Relaxed surfaces of TaOCl2 (C2/m)

Miller indices refer to the conventional cell with roughly a = 12.8 Å, b = 3.8 Å, c = 6.7 Å, beta = 105.5°. A slab's termination, or an adsorbate's site, needn't be the most stable one. Unless it was free, the lattice is the bulk crystal's, which may come from another functional.

A (100) slab (12 Cl, 6 O and 6 Ta atoms), relaxed in r2SCAN+rVV10:
24
Lattice="3.818 0 0 0 6.6169 0 0 0 31.0591" pbc="T T F"
Cl 0 6.469 7.281
Cl 0 3.167 7.551
Ta 0 1.3 9.243
O 1.909 1.397 9.236
Ta 0 5.027 9.244
O 1.909 4.929 9.26
Cl 0 3.157 10.938
Cl 0 6.478 11.2
Cl 1.909 4.742 13.573
Cl 1.909 1.452 13.835
Ta 1.909 3.306 15.531
Ta 1.909 6.196 15.528
O 0 6.296 15.507
O 0 3.206 15.552
Cl 1.909 1.433 17.224
Cl 1.909 4.76 17.486
Cl 0 3.024 19.859
Cl 0 6.345 20.121
O 1.909 1.488 21.823
Ta 0 1.585 21.816
Ta 0 4.475 21.815
O 1.909 4.573 21.799
Cl 0 6.335 23.508
Cl 0 3.033 23.778

A (100) slab (16 Cl, 8 O and 8 Ta atoms), relaxed in r2SCAN+rVV10 with the first 12 atoms held:
32
Lattice="3.818 0 0 0 6.6169 0 0 0 37.1988" pbc="T T F"
O 0 3.219 15.549
Ta 1.909 3.308 15.533
Ta 1.909 6.194 15.526
O 0 6.283 15.511
Cl 1.909 1.433 17.206
Cl 1.909 4.762 17.469
Cl 0 3.015 19.729
Cl 0 6.344 19.993
O 1.909 1.494 21.688
Ta 0 1.583 21.673
Ta 0 4.469 21.666
O 1.909 4.559 21.65
Cl 0 6.469 7.281
Cl 0 3.167 7.551
Ta 0 1.3 9.243
O 1.909 1.397 9.236
Ta 0 5.027 9.244
O 1.909 4.929 9.26
Cl 0 3.157 10.938
Cl 0 6.478 11.2
Cl 1.909 4.742 13.573
Cl 1.909 1.452 13.835
Cl 0 6.325 23.364
Cl 0 3.035 23.625
Cl 1.909 1.299 25.999
Cl 1.909 4.62 26.26
O 0 2.849 27.939
Ta 1.909 2.75 27.955
O 0 6.38 27.963
Ta 1.909 6.477 27.956
Cl 1.909 4.61 29.648
Cl 1.909 1.308 29.917
